Relaxed structures from a DFT study of interstitial N at the coincidence interface of RuAl(110) with Ti-terminated TiN(111)

They can include metastable forms and reference structures, such as a clean host or a free molecule. Learned potentials proposed many of the starting structures, and made any amorphous part.

A periodic cell (Al78N64Ru78Ti84), relaxed in r2SCAN with the first 68 atoms held:
304
Lattice="-2.9827 8.4365 0 -17.8964 -4.2182 0 0.049 0.2962 22.4024" pbc="T T T"
N -12.57 -0.913 18.349
N -15.535 -0.338 18.343
N -14.607 4.693 18.337
N -14.542 -3.151 18.364
N -17.485 -2.55 18.403
N -9.612 -1.518 18.416
N -18.515 0.248 18.357
N -7.617 0.705 18.439
N -10.617 1.309 18.4
N -13.598 1.882 18.378
N -16.556 2.457 18.387
N -19.497 3.048 18.406
N -8.658 3.514 18.415
N -11.647 4.104 18.364
N -3.623 5.074 18.389
N -6.622 5.694 18.447
N -4.571 7.875 18.431
N -4.587 0.071 18.464
N -2.596 2.283 18.455
N -5.631 2.909 18.454
N -9.627 6.313 18.472
Ti -12.896 -2.577 19.523
Ti -15.791 -1.997 19.533
Ti -11.995 2.434 19.497
Ti -0.883 2.808 19.515
Ti -14.958 3.036 19.514
Ti -12.997 5.222 19.54
Ti -4.922 6.165 19.546
Ti -7.98 -0.923 19.558
Ti -10.929 -0.317 19.562
Ti -13.887 0.222 19.587
Ti -2.849 0.608 19.623
Ti -16.855 0.752 19.596
Ti -5.904 1.201 19.615
Ti -8.972 1.828 19.593
Ti -3.946 3.429 19.582
Ti -17.883 3.623 19.553
Ti -7.011 4.033 19.61
Ti -10.038 4.619 19.611
Ti -1.94 5.539 19.564
Ti -7.95 6.827 19.589
Ti -2.895 8.449 19.572
Ru -15.34 4.634 21.64
Ru -18.453 4.808 21.649
Ru -12.335 0.42 21.672
Ru -9.36 0.365 21.673
Ru -15.378 0.53 21.69
Ru -18.414 0.641 21.697
Ru -0.652 0.641 21.748
Ru -12.19 4.625 21.726
Ru -3.452 4.836 21.716
Ru -6.486 0.363 21.788
Ru -9.165 4.659 21.817
Ru -6.302 4.822 21.774
Al -10.859 -1.746 21.929
Al -13.932 -1.593 21.899
Al -17.003 -1.483 21.92
Ru -3.638 0.549 21.852
Al -13.752 2.548 21.922
Al -10.732 2.527 21.921
Al -16.845 2.63 21.941
Al -7.798 2.546 21.99
Al -4.996 2.647 22.024
Al -2.088 2.718 21.974
Al -19.919 2.755 21.967
Al -10.791 6.669 22.092
Al -4.99 6.977 22.1
Al -7.888 6.814 22.215
Al -16.966 -3.949 1.53
Ru -15.458 -1.877 1.531
Ru -12.434 -1.932 1.523
Al -16.949 0.248 1.503
Al -13.922 0.19 1.487
Al -10.918 0.159 1.505
Ru -15.41 2.31 1.538
Al -16.929 4.437 1.484
Al -13.902 4.382 1.499
Al -2.041 4.487 1.54
Ru -9.439 -1.96 1.598
Ru -18.455 -1.838 1.585
Al -7.968 0.178 1.596
Al -2.057 0.272 1.621
Ru -12.396 2.274 1.55
Ru -9.425 2.282 1.595
Ru -6.471 2.316 1.641
Ru -18.436 2.365 1.558
Ru -3.519 2.359 1.63
Al -10.897 4.369 1.593
Al -4.976 4.456 1.62
Ru -3.518 6.602 1.637
Al -5.027 0.222 1.674
Al -7.911 4.409 1.66
Ru -9.45 6.497 1.732
Ru -6.469 6.571 1.739
Al -13.947 -1.901 3.638
Ru -18.442 0.228 3.644
Ru -15.447 0.212 3.6
Ru -12.445 0.198 3.605
Al -13.942 2.311 3.65
Ru -18.425 4.442 3.627
Ru -15.436 4.422 3.612
Al -16.943 -1.887 3.675
Al -10.96 -1.908 3.676
Ru -9.463 0.199 3.666
Ru -6.497 0.21 3.741
Ru -0.53 0.236 3.69
Al -19.913 2.341 3.721
Al -16.939 2.326 3.656
Al -10.952 2.31 3.691
Al -7.972 2.32 3.75
Al -2.031 2.335 3.741
Ru -12.454 4.411 3.654
Ru -9.464 4.419 3.722
Ru -6.472 4.439 3.746
Ru -3.504 4.451 3.707
Ru -3.514 0.228 3.751
Al -4.995 2.331 3.771
Al -10.978 6.53 3.773
Al -7.976 6.543 3.833
Al -4.981 6.556 3.806
Al -16.953 0.2 5.7
Al -13.966 0.214 5.664
Al -10.968 0.231 5.715
Al -16.936 4.426 5.727
Al -13.967 4.441 5.739
Ru -18.423 -1.916 5.818
Ru -15.441 -1.908 5.753
Ru -12.46 -1.887 5.756
Ru -9.497 -1.869 5.828
Al -7.997 0.235 5.825
Al -2.011 0.207 5.831
Ru -18.427 2.305 5.802
Ru -15.462 2.321 5.754
Ru -12.482 2.341 5.763
Ru -9.497 2.353 5.815
Al -19.903 4.421 5.765
Al -7.997 4.449 5.837
Al -4.989 4.433 5.845
Al -2.025 4.413 5.796
Al -11 4.453 5.788
Al -5.013 0.22 5.87
Ru -6.494 2.339 5.873
Ru -3.514 2.312 5.882
Ru -6.486 6.545 5.899
Ru -3.492 6.528 5.867
Ru -9.5 6.563 5.887
Al -13.929 -1.902 7.824
Ru -15.466 0.192 7.767
Ru -12.497 0.263 7.757
Al -14.02 2.354 7.844
Al -16.894 -1.95 7.884
Al -10.995 -1.855 7.897
Ru -18.415 0.154 7.876
Ru -0.491 0.156 7.918
Ru -9.546 0.295 7.89
Al -16.953 2.301 7.889
Al -11.056 2.4 7.884
Al -8.046 2.379 7.926
Ru -18.413 4.395 7.873
Ru -15.463 4.441 7.86
Ru -12.519 4.485 7.894
Ru -9.547 4.492 7.928
Ru -3.486 0.205 7.98
Ru -6.526 0.268 7.997
Al -19.89 2.262 7.97
Al -5.024 2.317 8.034
Al -1.987 2.272 7.982
Ru -6.523 4.447 7.957
Ru -3.509 4.383 7.964
Al -4.982 6.509 8.005
Al -11.027 6.61 7.984
Al -8.012 6.602 7.983
Al -13.994 0.243 9.691
Al -16.888 0.08 9.813
Al -11.122 0.352 9.813
Al -8.113 0.274 9.949
Al -19.785 4.33 9.933
Al -1.958 4.288 9.95
Al -16.882 4.406 9.884
Al -14.078 4.5 9.923
Al -8.084 4.672 9.883
Ru -15.266 -1.93 10.047
Al -1.864 0.108 9.991
Al -4.96 0.205 10.011
Al -5.069 4.39 9.985
Al -11.145 4.531 9.958
Ru -12.436 -1.759 10.101
Ru -15.567 2.235 10.141
Ru -12.698 2.39 10.088
Ru -9.69 2.391 10.108
Ru -18.243 -2.025 10.164
Ru -9.568 -1.782 10.22
Ru -18.419 2.216 10.199
Ru -6.702 2.338 10.248
Ru -3.455 6.393 10.22
Ru -9.552 6.647 10.242
Ru -6.469 6.552 10.227
Ru -3.455 2.248 10.277
N -8.296 3.379 11.239
Ti -12.928 -2.595 12.292
Ti -15.994 -1.991 12.295
Ti -13.864 0.22 12.316
Ti -11.786 2.416 12.295
Ti -1.036 2.831 12.346
Ti -14.81 3.009 12.304
Ti -17.883 3.621 12.334
Ti -12.819 5.207 12.311
Ti -1.997 5.738 12.348
Ti -4.978 6.308 12.32
Ti -7.935 6.868 12.341
Ti -7.896 -1.071 12.357
Ti -10.834 -0.47 12.351
Ti -3.06 0.624 12.386
Ti -16.902 0.892 12.368
Ti -5.922 1.212 12.402
Ti -8.791 1.813 12.421
Ti -3.961 3.455 12.38
Ti -9.753 4.557 12.353
Ti -3.055 8.467 12.402
Ti -6.886 4.066 12.468
N -14.253 -1.46 13.441
N -12.192 0.729 13.436
N -11.219 -2.1 13.462
N -17.256 -0.82 13.48
N -9.222 0.106 13.51
N -1.363 1.175 13.514
N -15.199 1.353 13.464
N -18.206 1.98 13.525
N -10.164 2.941 13.543
N -13.156 3.529 13.49
N -2.327 4.014 13.516
N -16.192 4.14 13.457
N -19.232 4.771 13.458
N -8.229 5.179 13.55
N -11.19 5.731 13.492
N -6.274 -0.461 13.565
N -4.296 1.781 13.567
N -7.208 2.363 13.612
N -5.25 4.612 13.561
N -3.314 6.814 13.56
N -6.29 7.402 13.58
Ti -14.574 -3.137 14.641
Ti -17.555 -2.52 14.687
Ti -9.566 -1.546 14.697
Ti -12.564 -0.939 14.666
Ti -15.56 -0.325 14.665
Ti -18.552 0.305 14.704
Ti -10.553 1.259 14.688
Ti -13.527 1.856 14.653
Ti -2.634 2.302 14.726
Ti -16.523 2.488 14.676
Ti -19.514 3.117 14.71
Ti -11.548 4.086 14.718
Ti -14.551 4.691 14.668
Ti -3.632 5.142 14.72
Ti -6.588 5.722 14.748
Ti -9.567 6.291 14.729
Ti -4.635 0.092 14.78
Ti -7.604 0.66 14.765
Ti -5.585 2.895 14.792
Ti -8.559 3.499 14.803
Ti -4.623 7.939 14.751
N -12.897 -2.61 15.902
N -15.875 -2.006 15.92
N -10.913 -0.399 15.931
N -13.893 0.201 15.906
N -16.873 0.805 15.926
N -11.902 2.41 15.928
N -14.884 3.01 15.912
N -17.866 3.624 15.931
N -12.899 5.225 15.93
N -7.924 -1 15.983
N -2.964 0.627 15.998
N -5.942 1.226 16.016
N -8.923 1.813 15.986
N -0.969 2.824 15.956
N -3.953 3.434 15.991
N -6.934 4.045 16.013
N -9.921 4.64 15.98
N -1.959 5.64 15.96
N -4.946 6.257 15.998
N -7.931 6.85 16.007
N -2.957 8.453 15.961
Ti -14.209 -1.467 17.144
Ti -13.263 3.554 17.149
Ti -11.237 -2.062 17.167
Ti -17.202 -0.876 17.168
Ti -6.277 -0.452 17.244
Ti -9.279 0.162 17.218
Ti -12.257 0.757 17.179
Ti -1.285 1.141 17.231
Ti -15.219 1.344 17.186
Ti -18.192 1.922 17.2
Ti -7.267 2.354 17.249
Ti -10.271 2.96 17.188
Ti -2.309 3.944 17.208
Ti -16.227 4.161 17.153
Ti -5.301 4.566 17.243
Ti -19.19 4.76 17.193
Ti -11.265 5.776 17.218
Ti -3.265 6.758 17.218
Ti -4.262 1.753 17.276
Ti -8.294 5.193 17.26
Ti -6.263 7.38 17.251

A periodic cell (Al78N64Ru78Ti84), relaxed in r2SCAN with the first 68 atoms held:
304
Lattice="-2.9827 8.4365 0 -17.8964 -4.2182 0 0.049 0.2962 22.4024" pbc="T T T"
N -12.57 -0.913 18.349
N -15.535 -0.338 18.343
N -14.607 4.693 18.337
N -14.542 -3.151 18.364
N -17.485 -2.55 18.403
N -9.612 -1.518 18.416
N -18.515 0.248 18.357
N -7.617 0.705 18.439
N -10.617 1.309 18.4
N -13.598 1.882 18.378
N -16.556 2.457 18.387
N -19.497 3.048 18.406
N -8.658 3.514 18.415
N -11.647 4.104 18.364
N -3.623 5.074 18.389
N -6.622 5.694 18.447
N -4.571 7.875 18.431
N -4.587 0.071 18.464
N -2.596 2.283 18.455
N -5.631 2.909 18.454
N -9.627 6.313 18.472
Ti -12.896 -2.577 19.523
Ti -15.791 -1.997 19.533
Ti -11.995 2.434 19.497
Ti -0.883 2.808 19.515
Ti -14.958 3.036 19.514
Ti -12.997 5.222 19.54
Ti -4.922 6.165 19.546
Ti -7.98 -0.923 19.558
Ti -10.929 -0.317 19.562
Ti -13.887 0.222 19.587
Ti -2.849 0.608 19.623
Ti -16.855 0.752 19.596
Ti -5.904 1.201 19.615
Ti -8.972 1.828 19.593
Ti -3.946 3.429 19.582
Ti -17.883 3.623 19.553
Ti -7.011 4.033 19.61
Ti -10.038 4.619 19.611
Ti -1.94 5.539 19.564
Ti -7.95 6.827 19.589
Ti -2.895 8.449 19.572
Ru -15.34 4.634 21.64
Ru -18.453 4.808 21.649
Ru -12.335 0.42 21.672
Ru -9.36 0.365 21.673
Ru -15.378 0.53 21.69
Ru -18.414 0.641 21.697
Ru -0.652 0.641 21.748
Ru -12.19 4.625 21.726
Ru -3.452 4.836 21.716
Ru -6.486 0.363 21.788
Ru -9.165 4.659 21.817
Ru -6.302 4.822 21.774
Al -10.859 -1.746 21.929
Al -13.932 -1.593 21.899
Al -17.003 -1.483 21.92
Ru -3.638 0.549 21.852
Al -13.752 2.548 21.922
Al -10.732 2.527 21.921
Al -16.845 2.63 21.941
Al -7.798 2.546 21.99
Al -4.996 2.647 22.024
Al -2.088 2.718 21.974
Al -19.919 2.755 21.967
Al -10.791 6.669 22.092
Al -4.99 6.977 22.1
Al -7.888 6.814 22.215
Al -16.956 -3.966 1.535
Ru -12.428 -1.952 1.526
Ru -15.45 -1.896 1.532
Al -10.911 0.14 1.506
Al -16.937 0.232 1.503
Al -13.912 0.173 1.49
Ru -15.401 2.292 1.539
Al -16.92 4.42 1.489
Al -13.893 4.365 1.504
Al -2.036 4.47 1.539
Ru -9.433 -1.981 1.602
Ru -18.446 -1.857 1.586
Al -7.962 0.158 1.597
Al -2.049 0.254 1.623
Ru -18.429 2.346 1.559
Ru -12.388 2.255 1.553
Ru -9.418 2.261 1.597
Ru -6.467 2.295 1.643
Ru -3.514 2.34 1.631
Al -10.889 4.35 1.597
Al -4.973 4.438 1.619
Ru -3.512 6.584 1.636
Al -5.021 0.203 1.673
Al -7.907 4.39 1.661
Ru -9.444 6.476 1.732
Ru -6.463 6.549 1.738
Al -13.93 -1.937 3.646
Ru -18.428 0.192 3.636
Ru -15.429 0.176 3.603
Ru -12.426 0.162 3.609
Ru -18.408 4.407 3.634
Ru -15.42 4.385 3.621
Al -16.925 -1.924 3.677
Al -10.944 -1.948 3.683
Ru -9.448 0.162 3.669
Ru -6.483 0.174 3.74
Ru -3.503 0.194 3.749
Ru -0.517 0.201 3.691
Al -19.902 2.306 3.718
Al -16.921 2.29 3.656
Al -13.924 2.273 3.655
Al -10.931 2.273 3.701
Al -2.021 2.3 3.736
Ru -12.437 4.373 3.665
Ru -9.449 4.382 3.731
Ru -6.464 4.403 3.749
Ru -3.497 4.416 3.703
Al -7.961 2.283 3.758
Al -4.99 2.296 3.775
Al -10.96 6.491 3.776
Al -7.965 6.506 3.833
Al -4.974 6.521 3.807
Al -16.933 0.149 5.691
Al -13.936 0.161 5.668
Al -10.941 0.174 5.722
Al -16.911 4.37 5.741
Ru -18.41 -1.967 5.811
Ru -15.42 -1.96 5.762
Ru -12.435 -1.951 5.77
Ru -9.466 -1.931 5.833
Al -7.972 0.181 5.818
Al -2 0.159 5.829
Ru -18.41 2.255 5.796
Ru -15.438 2.265 5.758
Ru -12.452 2.285 5.772
Ru -9.465 2.297 5.84
Al -19.883 4.371 5.77
Al -13.941 4.384 5.755
Al -10.968 4.396 5.804
Al -4.983 4.385 5.849
Al -2.012 4.368 5.777
Al -4.993 0.173 5.863
Ru -6.483 2.288 5.889
Ru -3.499 2.267 5.875
Al -7.981 4.398 5.851
Ru -9.475 6.509 5.895
Ru -6.477 6.498 5.903
Ru -3.478 6.481 5.864
Al -13.89 -1.982 7.833
Ru -18.409 0.093 7.847
Ru -15.445 0.119 7.762
Ru -12.452 0.183 7.765
Al -13.979 2.269 7.844
Al -16.899 -2.027 7.876
Al -10.947 -1.936 7.899
Ru -0.478 0.088 7.916
Ru -9.48 0.216 7.889
Al -16.936 2.231 7.885
Al -11.012 2.317 7.903
Ru -18.381 4.337 7.889
Ru -3.479 4.338 7.946
Ru -15.426 4.353 7.889
Ru -12.476 4.403 7.913
Ru -3.477 0.14 7.976
Ru -6.494 0.197 7.981
Al -19.861 2.209 7.968
Al -1.976 2.204 7.971
Al -8.011 2.315 8.001
Al -4.988 2.265 8.022
Ru -9.514 4.418 7.956
Ru -6.506 4.391 7.968
Al -4.971 6.447 8.002
Al -10.985 6.532 8
Al -7.995 6.508 8.021
Al -13.944 0.114 9.681
Al -16.964 -0.026 9.786
Al -11.039 0.281 9.791
Al -19.768 4.236 9.934
Al -1.945 4.235 9.943
Al -16.836 4.337 9.9
Al -14.014 4.411 9.925
Ru -15.299 -2.039 9.995
Al -1.883 0.014 9.987
Al -4.947 0.156 10.016
Al -8.018 0.302 9.97
Al -11.116 4.447 9.995
Al -8.104 4.435 9.995
Al -5.02 4.364 9.97
Ru -12.368 -1.847 10.1
Ru -15.525 2.142 10.131
Ru -12.668 2.267 10.099
Ru -18.267 -2.144 10.171
Ru -9.496 -1.816 10.236
Ru -18.369 2.126 10.199
Ru -9.673 2.346 10.178
Ru -3.433 6.342 10.212
Ru -6.479 6.465 10.223
Ru -9.516 6.568 10.249
Ru -3.417 2.196 10.265
Ru -6.532 2.358 10.268
N -15.502 -0.084 11.103
Ti -12.936 -2.573 12.306
Ti -15.993 -1.932 12.295
Ti -13.932 0.247 12.33
Ti -11.804 2.443 12.313
Ti -1.037 2.843 12.343
Ti -14.829 3.068 12.319
Ti -17.899 3.636 12.343
Ti -12.873 5.246 12.319
Ti -1.991 5.749 12.336
Ti -4.98 6.304 12.315
Ti -7.945 6.833 12.333
Ti -7.912 -1.059 12.359
Ti -10.864 -0.417 12.365
Ti -3.053 0.624 12.372
Ti -16.864 0.897 12.357
Ti -5.94 1.21 12.395
Ti -8.829 1.848 12.367
Ti -3.945 3.443 12.359
Ti -6.874 4.029 12.408
Ti -9.843 4.63 12.411
Ti -3.058 8.488 12.392
N -16.264 -3.638 13.448
N -11.234 -2.065 13.473
N -14.259 -1.428 13.459
N -17.254 -0.797 13.483
N -9.231 0.149 13.494
N -12.188 0.76 13.462
N -1.363 1.182 13.513
N -15.205 1.396 13.498
N -18.225 2.002 13.533
N -10.185 2.963 13.549
N -13.176 3.551 13.498
N -2.332 4.023 13.504
N -16.215 4.165 13.463
N -5.274 4.604 13.527
N -8.235 5.178 13.536
N -11.216 5.756 13.515
N -6.278 -0.462 13.561
N -4.299 1.778 13.552
N -7.221 2.37 13.579
N -3.321 6.82 13.551
N -6.297 7.399 13.568
Ti -14.591 -3.126 14.642
Ti -17.561 -2.512 14.693
Ti -9.57 -1.533 14.699
Ti -12.558 -0.917 14.683
Ti -15.567 -0.302 14.707
Ti -18.568 0.323 14.702
Ti -7.606 0.684 14.741
Ti -10.549 1.291 14.696
Ti -13.523 1.881 14.67
Ti -2.637 2.306 14.72
Ti -16.538 2.511 14.68
Ti -19.528 3.135 14.708
Ti -11.564 4.105 14.724
Ti -14.565 4.713 14.678
Ti -3.635 5.14 14.711
Ti -6.609 5.715 14.727
Ti -9.571 6.302 14.734
Ti -4.634 7.941 14.744
Ti -4.639 0.09 14.768
Ti -5.598 2.901 14.762
Ti -8.566 3.507 14.765
N -12.905 -2.596 15.908
N -15.883 -1.998 15.927
N -10.916 -0.384 15.935
N -13.897 0.217 15.917
N -16.882 0.818 15.933
N -11.905 2.424 15.937
N -14.894 3.024 15.919
N -17.877 3.636 15.932
N -12.907 5.243 15.936
N -7.93 -0.985 15.98
N -2.968 0.629 15.992
N -5.943 1.228 16.007
N -8.919 1.827 15.981
N -0.974 2.833 15.951
N -3.959 3.437 15.982
N -6.939 4.047 16
N -9.922 4.647 15.981
N -1.971 5.646 15.955
N -4.954 6.255 15.986
N -7.931 6.853 16.005
N -2.965 8.46 15.958
Ti -14.211 -1.461 17.146
Ti -11.237 -2.055 17.172
Ti -17.207 -0.872 17.17
Ti -6.28 -0.448 17.242
Ti -9.279 0.167 17.214
Ti -12.26 0.761 17.182
Ti -1.289 1.142 17.226
Ti -15.221 1.35 17.191
Ti -18.196 1.924 17.196
Ti -7.27 2.357 17.239
Ti -10.271 2.965 17.188
Ti -13.265 3.563 17.152
Ti -2.312 3.942 17.207
Ti -16.231 4.169 17.155
Ti -5.302 4.567 17.237
Ti -19.193 4.764 17.195
Ti -11.266 5.783 17.223
Ti -3.269 6.757 17.21
Ti -6.265 7.38 17.247
Ti -4.266 1.756 17.271
Ti -8.294 5.196 17.259

A periodic cell (Al78N64Ru78Ti84), relaxed in r2SCAN with the first 68 atoms held:
304
Lattice="-2.9827 8.4365 0 -17.8964 -4.2182 0 0.049 0.2962 22.4024" pbc="T T T"
N -12.57 -0.913 18.349
N -15.535 -0.338 18.343
N -14.607 4.693 18.337
N -14.542 -3.151 18.364
N -17.485 -2.55 18.403
N -9.612 -1.518 18.416
N -18.515 0.248 18.357
N -7.617 0.705 18.439
N -10.617 1.309 18.4
N -13.598 1.882 18.378
N -16.556 2.457 18.387
N -19.497 3.048 18.406
N -8.658 3.514 18.415
N -11.647 4.104 18.364
N -3.623 5.074 18.389
N -6.622 5.694 18.447
N -4.571 7.875 18.431
N -4.587 0.071 18.464
N -2.596 2.283 18.455
N -5.631 2.909 18.454
N -9.627 6.313 18.472
Ti -12.896 -2.577 19.523
Ti -15.791 -1.997 19.533
Ti -11.995 2.434 19.497
Ti -0.883 2.808 19.515
Ti -14.958 3.036 19.514
Ti -12.997 5.222 19.54
Ti -4.922 6.165 19.546
Ti -7.98 -0.923 19.558
Ti -10.929 -0.317 19.562
Ti -13.887 0.222 19.587
Ti -2.849 0.608 19.623
Ti -16.855 0.752 19.596
Ti -5.904 1.201 19.615
Ti -8.972 1.828 19.593
Ti -3.946 3.429 19.582
Ti -17.883 3.623 19.553
Ti -7.011 4.033 19.61
Ti -10.038 4.619 19.611
Ti -1.94 5.539 19.564
Ti -7.95 6.827 19.589
Ti -2.895 8.449 19.572
Ru -15.34 4.634 21.64
Ru -18.453 4.808 21.649
Ru -12.335 0.42 21.672
Ru -9.36 0.365 21.673
Ru -15.378 0.53 21.69
Ru -18.414 0.641 21.697
Ru -0.652 0.641 21.748
Ru -12.19 4.625 21.726
Ru -3.452 4.836 21.716
Ru -6.486 0.363 21.788
Ru -9.165 4.659 21.817
Ru -6.302 4.822 21.774
Al -10.859 -1.746 21.929
Al -13.932 -1.593 21.899
Al -17.003 -1.483 21.92
Ru -3.638 0.549 21.852
Al -13.752 2.548 21.922
Al -10.732 2.527 21.921
Al -16.845 2.63 21.941
Al -7.798 2.546 21.99
Al -4.996 2.647 22.024
Al -2.088 2.718 21.974
Al -19.919 2.755 21.967
Al -10.791 6.669 22.092
Al -4.99 6.977 22.1
Al -7.888 6.814 22.215
Al -16.954 -3.937 1.528
Ru -15.445 -1.864 1.531
Ru -12.422 -1.92 1.525
Al -13.907 0.2 1.49
Al -10.908 0.169 1.508
Al -16.932 0.26 1.5
Ru -15.396 2.324 1.538
Al -16.916 4.449 1.485
Al -13.886 4.393 1.503
Al -2.033 4.499 1.537
Ru -9.429 -1.948 1.601
Ru -18.444 -1.824 1.582
Al -7.959 0.188 1.6
Al -2.047 0.284 1.619
Ru -12.384 2.286 1.555
Ru -9.416 2.292 1.599
Ru -6.466 2.327 1.643
Ru -18.424 2.378 1.555
Ru -3.513 2.371 1.629
Al -10.885 4.379 1.6
Al -4.969 4.468 1.616
Ru -3.509 6.617 1.633
Al -5.019 0.233 1.674
Al -7.906 4.419 1.66
Ru -9.443 6.508 1.733
Ru -6.463 6.583 1.737
Al -13.92 -1.875 3.642
Ru -15.419 0.237 3.601
Ru -12.416 0.222 3.614
Ru -18.415 0.257 3.629
Ru -15.41 4.446 3.615
Ru -18.401 4.469 3.625
Al -16.918 -1.86 3.671
Al -10.935 -1.887 3.683
Ru -9.444 0.219 3.674
Ru -6.481 0.23 3.742
Ru -3.496 0.255 3.746
Ru -0.51 0.262 3.685
Al -13.915 2.334 3.657
Al -10.924 2.332 3.708
Al -19.894 2.367 3.71
Al -16.911 2.353 3.651
Al -2.011 2.362 3.731
Ru -12.428 4.431 3.666
Ru -9.442 4.439 3.734
Ru -6.462 4.46 3.744
Ru -3.491 4.475 3.698
Al -7.956 2.339 3.761
Al -4.985 2.354 3.773
Al -10.957 6.55 3.779
Al -7.961 6.567 3.831
Al -4.968 6.582 3.798
Al -16.92 0.239 5.693
Al -13.925 0.249 5.673
Al -10.927 0.261 5.737
Al -16.899 4.466 5.724
Al -13.932 4.472 5.75
Ru -18.393 -1.872 5.805
Ru -15.406 -1.869 5.752
Ru -12.422 -1.852 5.766
Ru -9.462 -1.848 5.839
Al -1.985 0.247 5.821
Al -7.971 0.259 5.829
Ru -18.392 2.349 5.784
Ru -15.428 2.356 5.756
Ru -12.441 2.372 5.779
Al -19.876 4.462 5.759
Al -10.959 4.477 5.81
Al -4.981 4.465 5.831
Al -1.983 4.46 5.759
Ru -3.47 6.566 5.849
Al -4.985 0.254 5.854
Ru -9.454 2.378 5.85
Ru -6.477 2.364 5.89
Ru -3.484 2.356 5.869
Al -7.966 4.477 5.855
Ru -9.468 6.587 5.895
Ru -6.467 6.58 5.892
Al -13.884 -1.852 7.833
Ru -15.425 0.238 7.762
Ru -12.443 0.303 7.781
Al -13.983 2.394 7.847
Al -16.857 -1.896 7.874
Al -10.946 -1.815 7.918
Ru -18.388 0.201 7.852
Ru -0.457 0.217 7.905
Ru -9.471 0.316 7.92
Al -19.843 2.336 7.923
Al -16.928 2.347 7.882
Al -10.998 2.427 7.92
Ru -3.454 4.442 7.908
Ru -18.365 4.454 7.862
Ru -15.422 4.485 7.866
Ru -12.472 4.514 7.914
Ru -3.471 0.233 7.954
Ru -6.481 0.286 7.977
Al -1.956 2.31 7.962
Al -7.988 2.411 8.014
Al -4.966 2.358 8.012
Ru -9.497 4.515 7.96
Ru -6.478 4.483 7.966
Al -10.978 6.632 8.003
Al -7.977 6.597 8.01
Al -4.957 6.565 7.973
Al -13.955 0.3 9.697
Al -16.856 0.15 9.784
Al -11.044 0.43 9.834
Al -1.959 4.331 9.919
Al -19.72 4.447 9.922
Al -16.855 4.463 9.884
Al -4.946 4.469 9.937
Al -14.049 4.554 9.929
Al -4.943 0.217 10.004
Al -1.874 0.188 9.962
Al -7.974 0.4 9.993
Al -8.07 4.543 9.992
Al -11.104 4.558 9.993
Ru -15.224 -1.86 10.056
Ru -12.379 -1.696 10.134
Ru -15.551 2.293 10.129
Ru -12.677 2.441 10.1
Ru -3.409 6.638 10.084
Ru -18.209 -1.932 10.151
Ru -9.493 -1.712 10.247
Ru -3.39 2.189 10.239
Ru -18.422 2.252 10.186
Ru -9.631 2.466 10.194
Ru -6.446 6.565 10.207
Ru -9.501 6.658 10.237
Ru -6.455 2.473 10.285
N -3.614 5.067 11.304
Ti -12.943 -2.591 12.296
Ti -16.003 -1.998 12.294
Ti -7.924 -1.067 12.348
Ti -13.882 0.218 12.323
Ti -11.798 2.43 12.305
Ti -14.821 3.016 12.302
Ti -17.892 3.609 12.324
Ti -12.86 5.219 12.324
Ti -4.978 6.262 12.322
Ti -7.942 6.826 12.324
Ti -10.876 -0.469 12.354
Ti -3.08 0.618 12.382
Ti -16.932 0.877 12.357
Ti -5.956 1.185 12.393
Ti -8.844 1.823 12.381
Ti -1.033 2.799 12.358
Ti -3.944 3.474 12.36
Ti -6.9 3.997 12.41
Ti -9.84 4.613 12.419
Ti -2.042 5.692 12.373
Ti -3.051 8.461 12.385
N -14.265 -1.461 13.448
N -12.21 0.735 13.441
N -11.235 -2.093 13.476
N -17.261 -0.828 13.485
N -9.244 0.127 13.502
N -1.372 1.149 13.51
N -15.217 1.351 13.458
N -18.206 1.969 13.525
N -13.178 3.535 13.499
N -16.204 4.136 13.457
N -19.236 4.757 13.455
N -8.242 5.168 13.54
N -11.22 5.741 13.514
N -6.286 -0.478 13.567
N -4.314 1.746 13.568
N -7.23 2.349 13.58
N -10.192 2.944 13.552
N -2.334 3.979 13.55
N -5.295 4.576 13.553
N -3.325 6.8 13.56
N -6.305 7.377 13.569
Ti -14.585 -3.143 14.64
Ti -17.562 -2.537 14.686
Ti -9.573 -1.552 14.702
Ti -12.574 -0.938 14.672
Ti -15.572 -0.329 14.665
Ti -18.552 0.294 14.714
Ti -7.617 0.67 14.746
Ti -10.573 1.268 14.692
Ti -13.538 1.857 14.655
Ti -2.642 2.266 14.741
Ti -16.529 2.48 14.673
Ti -19.514 3.103 14.705
Ti -11.566 4.087 14.726
Ti -14.565 4.693 14.675
Ti -6.63 5.711 14.738
Ti -9.579 6.288 14.729
Ti -4.634 7.923 14.74
Ti -4.645 0.064 14.775
Ti -5.61 2.872 14.769
Ti -8.576 3.49 14.769
Ti -3.642 5.118 14.766
N -12.906 -2.611 15.906
N -15.881 -2.01 15.921
N -10.922 -0.395 15.935
N -13.902 0.202 15.908
N -16.875 0.801 15.927
N -11.913 2.409 15.934
N -14.893 3.009 15.914
N -17.871 3.62 15.93
N -12.91 5.231 15.937
N -7.935 -0.995 15.981
N -2.972 0.613 15.996
N -5.951 1.216 16.01
N -8.93 1.814 15.98
N -0.975 2.816 15.955
N -3.966 3.42 15.993
N -6.943 4.035 16.001
N -9.928 4.638 15.982
N -1.966 5.632 15.962
N -4.961 6.245 15.992
N -7.939 6.838 16.01
N -2.963 8.443 15.957
Ti -14.212 -1.468 17.145
Ti -13.266 3.555 17.148
Ti -11.241 -2.059 17.171
Ti -17.203 -0.88 17.166
Ti -6.281 -0.454 17.238
Ti -9.281 0.162 17.215
Ti -12.261 0.756 17.183
Ti -1.288 1.137 17.227
Ti -15.222 1.342 17.188
Ti -18.198 1.92 17.197
Ti -7.274 2.353 17.244
Ti -10.274 2.96 17.19
Ti -2.311 3.938 17.213
Ti -16.23 4.16 17.155
Ti -5.308 4.561 17.244
Ti -19.192 4.756 17.193
Ti -11.27 5.779 17.225
Ti -3.268 6.754 17.215
Ti -6.262 7.376 17.246
Ti -4.269 1.753 17.273
Ti -8.297 5.19 17.259
